Relaxed structures from a DFT study of Mn on Al's site in CuAl2 (I4/mcm)

They can include metastable forms and reference structures, such as a clean host or a free molecule. Learned potentials proposed many of the starting structures, and made any amorphous part.

A periodic cell (Al63Cu32Mn, net moment 3.4 μB), relaxed in PBEsol:
96
Lattice="11.999 0 0 0 11.999 0 0 0 9.6361" pbc="T T T"
Al 2.032 0.978 0
Al 8.046 0.954 0
Al 5.069 2.03 0
Al 11.063 2.064 0
Mn 0.902 3.902 0
Al 6.96 3.95 0
Al 3.92 5.012 0
Al 9.977 5.032 0
Al 2.013 6.92 0
Al 8.042 6.944 0
Al 5.035 8.034 0
Al 11.029 8.068 0
Al 6.945 9.945 0
Al 0.95 9.96 0
Al 3.944 11.042 0
Al 9.953 11.046 0
Cu 11.996 0 1.207
Cu 3.037 2.968 1.204
Cu 9 2.996 1.207
Cu 5.986 5.989 1.203
Cu 11.968 6.037 1.204
Cu 2.989 8.986 1.203
Cu 8.985 9.001 1.205
Cu 6.002 11.985 1.205
Al 1.995 4.995 2.324
Al 3.965 0.947 2.413
Al 9.953 0.954 2.402
Al 6.966 2.041 2.415
Al 0.973 2.081 2.37
Al 5.054 3.945 2.414
Al 11.081 3.973 2.37
Al 8.043 5.043 2.406
Al 3.92 6.92 2.413
Al 9.946 6.964 2.413
Al 6.946 8.04 2.41
Al 0.946 8.054 2.414
Al 5.04 9.946 2.41
Al 11.041 9.966 2.415
Al 2.044 11.043 2.406
Al 8.046 11.046 2.409
Cu 0.011 0.033 3.61
Cu 3.016 3.002 3.614
Cu 9.032 3.011 3.61
Cu 0.003 6.015 3.614
Cu 5.996 5.997 3.613
Cu 2.997 8.996 3.613
Cu 8.998 9.003 3.614
Cu 6.004 11.998 3.614
Al 2.055 0.972 4.818
Al 8.056 0.963 4.818
Al 5.062 2.047 4.818
Al 11.078 2.079 4.818
Al 1.002 4.001 4.818
Al 6.973 3.957 4.818
Al 3.949 5.047 4.818
Al 9.971 5.055 4.818
Al 2.047 6.949 4.818
Al 8.044 6.953 4.818
Al 5.04 8.04 4.818
Al 11.046 8.062 4.818
Al 0.957 9.973 4.818
Al 6.953 9.953 4.818
Al 3.953 11.044 4.818
Al 9.962 11.056 4.818
Cu 0.011 0.033 6.026
Cu 3.016 3.002 6.022
Cu 9.032 3.011 6.026
Cu 0.003 6.015 6.022
Cu 5.996 5.997 6.023
Cu 2.997 8.996 6.023
Cu 8.998 9.003 6.022
Cu 6.004 11.998 6.022
Al 3.965 0.947 7.223
Al 9.953 0.954 7.234
Al 6.966 2.041 7.221
Al 5.054 3.945 7.222
Al 8.043 5.043 7.23
Al 3.92 6.92 7.223
Al 9.946 6.964 7.223
Al 6.946 8.04 7.226
Al 0.946 8.054 7.222
Al 5.04 9.946 7.226
Al 11.041 9.966 7.221
Al 2.044 11.043 7.23
Al 8.046 11.046 7.227
Al 0.973 2.081 7.266
Al 11.081 3.973 7.266
Al 1.995 4.995 7.312
Cu 11.996 0 8.429
Cu 3.037 2.968 8.432
Cu 9 2.996 8.429
Cu 5.986 5.989 8.433
Cu 11.968 6.037 8.432
Cu 2.989 8.986 8.433
Cu 8.985 9.001 8.431
Cu 6.002 11.985 8.431

A periodic cell (Al63Cu32Mn, net moment 3.8 μB), relaxed in r2SCAN:
96
Lattice="12.0007 0 0 0 12.0007 0 0 0 9.6017" pbc="T T T"
Al 2.043 0.97 0
Al 8.046 0.956 0
Al 5.069 2.03 0
Al 11.02 2.019 0
Mn 0.907 3.907 0
Al 6.962 3.955 0
Al 3.932 5.017 0
Al 9.971 5.043 0
Al 2.017 6.932 0
Al 8.038 6.952 0
Al 5.035 8.035 0
Al 11.03 8.07 0
Al 6.948 9.948 0
Al 0.955 9.963 0
Al 3.952 11.038 0
Al 9.957 11.046 0
Cu 0 -0.001 1.203
Cu 3.043 2.972 1.204
Cu 8.999 3 1.203
Cu 5.989 5.992 1.199
Cu 11.972 6.043 1.204
Cu 2.991 8.989 1.199
Cu 8.988 9.005 1.201
Cu 6.005 11.988 1.201
Al 3.969 0.947 2.404
Al 9.951 0.951 2.403
Al 6.969 2.038 2.407
Al 0.974 2.073 2.378
Al 5.059 3.948 2.406
Al 11.073 3.974 2.378
Al 2.015 5.015 2.354
Al 8.044 5.044 2.398
Al 3.936 6.936 2.406
Al 9.948 6.969 2.404
Al 6.95 8.041 2.401
Al 0.948 8.059 2.406
Al 5.041 9.95 2.401
Al 11.039 9.969 2.407
Al 2.044 11.044 2.398
Al 8.045 11.045 2.402
Cu 0.01 0.029 3.599
Cu 3.019 3.002 3.602
Cu 9.029 3.01 3.599
Cu 0.002 6.019 3.602
Cu 6.001 5.999 3.601
Cu 2.999 9.001 3.601
Cu 8.998 9.005 3.601
Cu 6.005 11.998 3.601
Al 2.054 0.971 4.801
Al 8.055 0.962 4.801
Al 5.063 2.044 4.801
Al 11.077 2.076 4.801
Al 0.997 3.997 4.801
Al 6.974 3.958 4.801
Al 3.955 5.046 4.801
Al 9.971 5.055 4.801
Al 2.046 6.955 4.801
Al 8.047 6.956 4.801
Al 5.041 8.041 4.801
Al 11.045 8.063 4.801
Al 0.958 9.974 4.801
Al 6.954 9.954 4.801
Al 3.956 11.047 4.801
Al 9.963 11.055 4.801
Cu 0.01 0.029 6.003
Cu 3.019 3.002 6
Cu 9.029 3.01 6.003
Cu 0.002 6.019 6
Cu 6.001 5.999 6
Cu 2.999 9.001 6
Cu 8.998 9.005 6.001
Cu 6.005 11.998 6.001
Al 3.969 0.947 7.197
Al 9.951 0.951 7.198
Al 6.969 2.038 7.194
Al 0.974 2.073 7.223
Al 5.059 3.948 7.195
Al 11.073 3.974 7.223
Al 2.015 5.015 7.248
Al 8.044 5.044 7.204
Al 3.936 6.936 7.195
Al 9.948 6.969 7.197
Al 6.95 8.041 7.2
Al 0.948 8.059 7.195
Al 5.041 9.95 7.2
Al 11.039 9.969 7.194
Al 2.044 11.044 7.204
Al 8.045 11.045 7.2
Cu 0 -0.001 8.398
Cu 3.043 2.972 8.397
Cu 8.999 3 8.398
Cu 5.989 5.992 8.402
Cu 11.972 6.043 8.397
Cu 2.991 8.989 8.402
Cu 8.988 9.005 8.401
Cu 6.005 11.988 8.401

A periodic cell (Al63Cu32Mn, net moment 3.7 μB), relaxed in RPBE:
96
Lattice="12.2137 0 0 0 12.2137 0 0 0 9.8259" pbc="T T T"
Al 2.077 0.988 0
Al 8.194 0.966 0
Al 5.167 2.073 0
Al 11.234 2.074 0
Mn 0.911 3.964 0
Al 7.079 4.017 0
Al 3.991 5.111 0
Al 10.149 5.131 0
Al 2.058 7.044 0
Al 8.194 7.062 0
Al 5.132 8.185 0
Al 11.233 8.22 0
Al 0.964 10.133 0
Al 7.066 10.119 0
Al 4.009 11.248 0
Al 10.126 11.248 0
Cu 3.097 3.024 1.231
Cu 9.158 3.051 1.231
Cu 6.095 6.098 1.227
Cu 12.184 6.15 1.231
Cu 3.044 9.148 1.227
Cu 9.147 9.163 1.229
Cu 6.11 12.2 1.229
Cu 12.212 12.211 1.231
Al 0.985 2.119 2.423
Al 11.28 4.039 2.423
Al 2.049 5.103 2.392
Al 4.031 0.958 2.461
Al 10.123 0.963 2.456
Al 7.086 2.082 2.465
Al 5.154 4.011 2.463
Al 8.194 5.14 2.454
Al 3.992 7.045 2.461
Al 10.119 7.084 2.461
Al 0.958 8.208 2.463
Al 7.066 8.19 2.457
Al 5.136 10.12 2.457
Al 11.242 10.139 2.465
Al 2.087 11.247 2.454
Al 8.195 11.249 2.457
Cu 0.012 0.033 3.682
Cu 3.071 3.057 3.686
Cu 9.193 3.065 3.682
Cu 0.003 6.124 3.686
Cu 6.105 6.106 3.685
Cu 3.053 9.158 3.685
Cu 9.159 9.165 3.685
Cu 6.112 12.212 3.685
Al 2.098 0.983 4.913
Al 8.206 0.975 4.913
Al 5.16 2.089 4.913
Al 11.284 2.124 4.913
Al 7.093 4.023 4.913
Al 1.011 4.064 4.913
Al 4.017 5.144 4.913
Al 10.144 5.151 4.913
Al 2.09 7.07 4.913
Al 8.195 7.073 4.913
Al 5.137 8.191 4.913
Al 11.249 8.213 4.913
Al 0.97 10.147 4.913
Al 7.073 10.126 4.913
Al 4.019 11.249 4.913
Al 10.135 11.259 4.913
Cu 0.012 0.033 6.143
Cu 3.071 3.057 6.14
Cu 9.193 3.065 6.143
Cu 0.003 6.124 6.14
Cu 6.105 6.106 6.141
Cu 3.053 9.158 6.141
Cu 9.159 9.165 6.141
Cu 6.112 12.212 6.141
Al 4.031 0.958 7.365
Al 10.123 0.963 7.37
Al 0.985 2.119 7.403
Al 7.086 2.082 7.361
Al 5.154 4.011 7.363
Al 11.28 4.039 7.403
Al 2.049 5.103 7.434
Al 8.194 5.14 7.372
Al 3.992 7.045 7.365
Al 10.119 7.084 7.365
Al 0.958 8.208 7.363
Al 7.066 8.19 7.369
Al 5.136 10.12 7.369
Al 11.242 10.139 7.361
Al 2.087 11.247 7.372
Al 8.195 11.249 7.369
Cu 3.097 3.024 8.595
Cu 9.158 3.051 8.594
Cu 6.095 6.098 8.599
Cu 12.184 6.15 8.595
Cu 3.044 9.148 8.599
Cu 9.147 9.163 8.597
Cu 6.11 12.2 8.597
Cu 12.212 12.211 8.594
